Relaxed structures from a DFT study of these cases:
- an O vacancy with added 2 H near the interface of amorphous HfO2 on amorphous InGaZn4O7
- an O vacancy near the interface of amorphous HfO2 on amorphous InGaZn4O7

They can include metastable forms and reference structures, such as a clean host or a free molecule. Learned potentials proposed many of the starting structures, and made any amorphous part.

A periodic cell (Ga11H2Hf40In11O156Zn44, charge +2), relaxed in HSE06:
264
Lattice="11 0 0 0 11 0 0 0 26.5684" pbc="T T T"
O 4.366 8.57 0.172
O 10.936 7.086 0.535
O 2.877 6.455 0.714
In 1.455 2.488 0.818
O 6.761 8.934 0.917
O 9.704 9.471 0.865
Zn 0.167 10.743 1.031
Zn 7.313 7.06 1.069
O 6.147 5.509 1.326
Zn 5.918 1.732 1.388
O 1.196 4.437 1.447
Zn 2.816 8.361 1.42
O 5.129 10.931 1.54
In 7.977 10.474 1.565
O 1.817 9.931 1.67
O 10.868 1.546 1.994
Zn 4.414 6.001 1.963
Zn 10.144 7.913 2.133
Zn 3.312 0.049 2.203
O 7.829 1.374 2.335
O 2.602 1.883 2.477
Zn 5.504 9.104 2.477
O 5.415 3.169 2.577
O 8.888 4.075 2.664
Zn 6.916 4.32 2.683
Ga 9.316 2.32 2.754
O 8.433 7.186 2.754
Zn 1.57 5.513 2.902
O 4.208 7.749 2.915
O 3.374 5.333 3.615
O 0.131 6.552 3.602
O 7.036 9.889 3.572
Zn 1.002 1.712 3.655
In 3.804 3.106 3.763
O 10.2 9.2 3.945
In 9.05 5.647 4.081
O 3.973 10.598 4.076
Zn 8.177 8.548 4.304
Zn 5.82 0.161 4.419
O 10.041 1.892 4.488
O 7.099 4.859 4.611
Ga 3.634 7.001 4.612
Ga 0.362 7.991 4.73
O 2.184 8.316 4.709
Zn 10.185 10.948 4.819
O 2.028 3.048 4.939
O 5.15 2.002 5.053
O 1.266 0.269 5.218
Ga 2.731 10.029 5.219
Zn 6.474 3.31 5.483
O 8.288 7.166 5.645
O 10.076 4.931 5.787
O 5.03 7.346 5.751
Zn 1.027 4.689 5.855
Zn 9.613 3.019 6.118
Zn 6.529 6.12 6.072
O 2.437 6.005 6.221
Ga 1.593 1.796 6.31
O 9.197 10.588 6.411
O 6.109 10.777 6.422
O 0.097 7.853 6.542
Zn 4.825 1.286 6.813
O 7.823 2.414 6.783
O 5.387 4.439 6.864
Zn 5.328 8.935 6.851
O 3.267 9.471 6.947
Ga 7.748 0.499 7.029
O 0.45 3.033 7.011
Zn 3.643 4.971 7.294
In 9.447 6.558 7.303
Zn 2.007 7.75 7.267
O 2.947 1.165 7.353
Zn 10.334 9.476 7.499
H 0.107 0.699 7.759
O 7.613 5.567 7.973
In 6.618 3.702 8.446
O 6.12 8.304 8.511
Ga 2.638 10.561 8.455
O 5.271 2.062 8.55
O 1.113 9.456 8.584
Zn 0.655 3.976 8.747
O 10.682 5.628 8.701
O 7.634 0.274 8.823
O 9.326 8.372 8.802
O 2.669 4.218 8.884
O 2.96 7.209 9.032
Zn 3.352 2.393 9.231
Ga 0.232 1.068 9.293
H 2.162 7.453 9.544
In 6.815 6.561 9.632
O 4.123 10.321 9.649
Zn 5.747 0.567 9.684
O 2.034 0.896 9.777
O 10.709 2.709 9.842
Zn 4.616 8.439 9.864
In 7.742 9.41 9.905
O 5.369 5.036 10.008
O 10.092 0.059 10.323
O 7.388 3.222 10.427
Ga 10.357 6.064 10.433
In 10.938 9.133 10.368
Zn 8.283 1.434 10.466
In 3.368 5.537 10.476
O 0.704 7.271 10.827
O 8.517 6.202 10.874
O 6.352 8.113 11.011
O 4.075 2.211 11.064
O 6.939 0.083 11.164
Zn 5.611 3.426 11.39
O 9.082 8.977 11.543
In 3.312 0.105 11.558
Zn 8.529 4.362 11.635
O 3.833 7.373 11.562
O 10.545 4.695 11.688
Zn 10.807 2.713 11.771
O 1.566 9.921 11.883
Zn 2.095 8.071 12.126
O 2.455 4.772 12.169
O 9.114 1.718 12.32
Zn 9.474 10.772 12.267
Zn 2.769 2.772 12.445
Zn 8.312 7.476 12.539
O 4.736 9.861 12.595
Ga 5.221 8.074 12.662
O 1.046 1.925 12.984
Zn 6.4 10.876 13.001
Zn 0.56 5.529 13.14
O 5.168 4.067 13.195
O 6.572 7.053 13.444
O 3.724 1.026 13.459
O 8.228 4.176 13.547
O 1.452 7.205 13.693
Zn 1.05 10.946 13.73
O 6.573 1.696 13.84
Zn 3.522 5.031 13.835
Ga 8.301 2.356 13.904
O 9.595 6.712 13.869
O 10.226 10.05 13.891
Zn 6.535 5.128 13.976
Zn 10.761 8.191 14.32
O 7.186 9.617 14.287
O 2.947 3.217 14.456
O 10.938 4.326 14.649
O 4.516 8.181 14.606
Zn 4.071 10.323 14.595
Hf 4.824 2.266 14.724
O 2.199 9.77 14.878
Hf 1.113 2.73 15.024
O 9.336 1.57 15.201
Hf 9.286 5.318 15.364
Hf 2.574 7.759 15.405
Hf 8.759 10.352 15.394
O 3.049 5.799 15.526
Hf 6.538 7.867 15.539
O 0.984 0.887 15.609
O 7.282 5.923 15.633
O 4.773 0.703 16.014
O 5.071 3.812 16.057
O 0.645 7.928 16.113
O 8.487 8.364 16.113
O 8.2 3.789 16.216
O 7.552 0.482 16.558
O 10.275 10 16.62
O 1.801 3.345 16.835
Hf 1.327 10.306 16.885
O 5.384 6.594 17.005
O 5.854 9.127 16.976
Hf 8.74 2.103 17.228
Hf 3.355 4.659 17.211
O 9.821 6.043 17.156
O 2.916 8.782 17.161
Hf 6.59 4.721 17.379
Hf 10.126 8.046 17.478
Hf 5.852 0.082 17.674
O 1.944 0.729 18.085
O 10.23 3.518 18.067
Hf 4.482 7.933 18.185
O 10.141 1.033 18.301
O 7.23 2.86 18.317
O 2.994 6.264 18.395
Hf 0.887 2.318 18.53
O 4.883 4.269 18.521
O 0.371 9.381 18.625
O 7.663 5.81 18.747
O 8.766 8.653 18.925
O 7.471 0.267 19.02
O 4.737 9.88 18.96
O 5.088 1.485 19.217
O 2.315 3.821 19.212
Hf 9.531 5.101 19.206
O 0.299 6.861 19.351
Hf 9.338 10.604 19.567
O 5.613 7.426 19.847
Hf 4.175 3.22 20.105
Hf 1.822 5.673 20.136
Hf 7.18 1.966 20.315
Hf 7.647 7.685 20.301
O 8.628 3.612 20.379
Hf 1.05 8.756 20.384
O 0.606 1.994 20.522
O 2.38 10.301 20.552
Hf 4.339 10.954 20.555
O 10.918 4.669 20.742
O 2.7 7.551 20.732
O 8.954 1.101 20.852
O 8.956 6.386 20.939
O 10.849 10.315 21.044
O 5.884 3.394 21.117
O 3.312 1.652 21.168
O 3.554 4.968 21.22
O 8.325 9.496 21.287
O 6.135 0.5 21.439
Hf 9.98 2.714 21.574
Hf 4.675 7.356 21.689
Hf 1.563 0.701 21.822
O 4.686 9.422 21.894
O 10.934 7.951 22.071
O 6.688 7.965 22.172
O 1.379 5.89 22.347
Hf 10.193 5.87 22.474
O 7.835 2.501 22.683
O 5.734 5.861 22.671
Hf 6.552 10.018 22.726
Hf 9.85 9.828 22.833
O 10.824 1.117 22.94
O 1.71 3.215 22.96
Hf 6.524 4.037 22.976
O 1.625 9.69 22.975
O 10.277 3.908 23.2
Hf 2.935 4.632 23.157
O 8.255 5.451 23.444
O 3.562 7.244 23.392
Hf 1.537 7.686 23.434
O 4.604 3.444 23.636
O 8.252 10.833 23.581
O 2.362 0.96 23.759
O 8.828 8.215 23.773
Hf 7.084 7.044 24.093
O 5.703 0.551 24.242
Hf 0.51 2.428 24.474
O 10.968 6.682 24.489
O 6.025 8.855 24.519
Hf 7.735 1.471 24.649
O 10.771 9.633 24.715
Hf 4.043 1.841 24.849
Zn 9.102 4.093 24.883
O 2.474 5.625 24.894
Hf 1.822 10.401 24.948
O 7.15 3.535 24.973
O 9.52 2.05 25.106
O 5.573 6.097 25.283
O 2.136 8.388 25.27
Hf 3.88 7.125 25.487
O 2.367 2.87 25.574
Hf 9.839 8.066 25.618
O 10.949 4.059 25.723
O 3.634 10.976 25.759
O 8.181 6.97 25.901
O 0.818 0.828 26.042
Hf 5.528 10.143 26.068
O 7.224 0.386 26.347
Zn 5.868 4.361 26.253
Hf 1.032 5.605 26.335
O 5.067 2.568 26.382
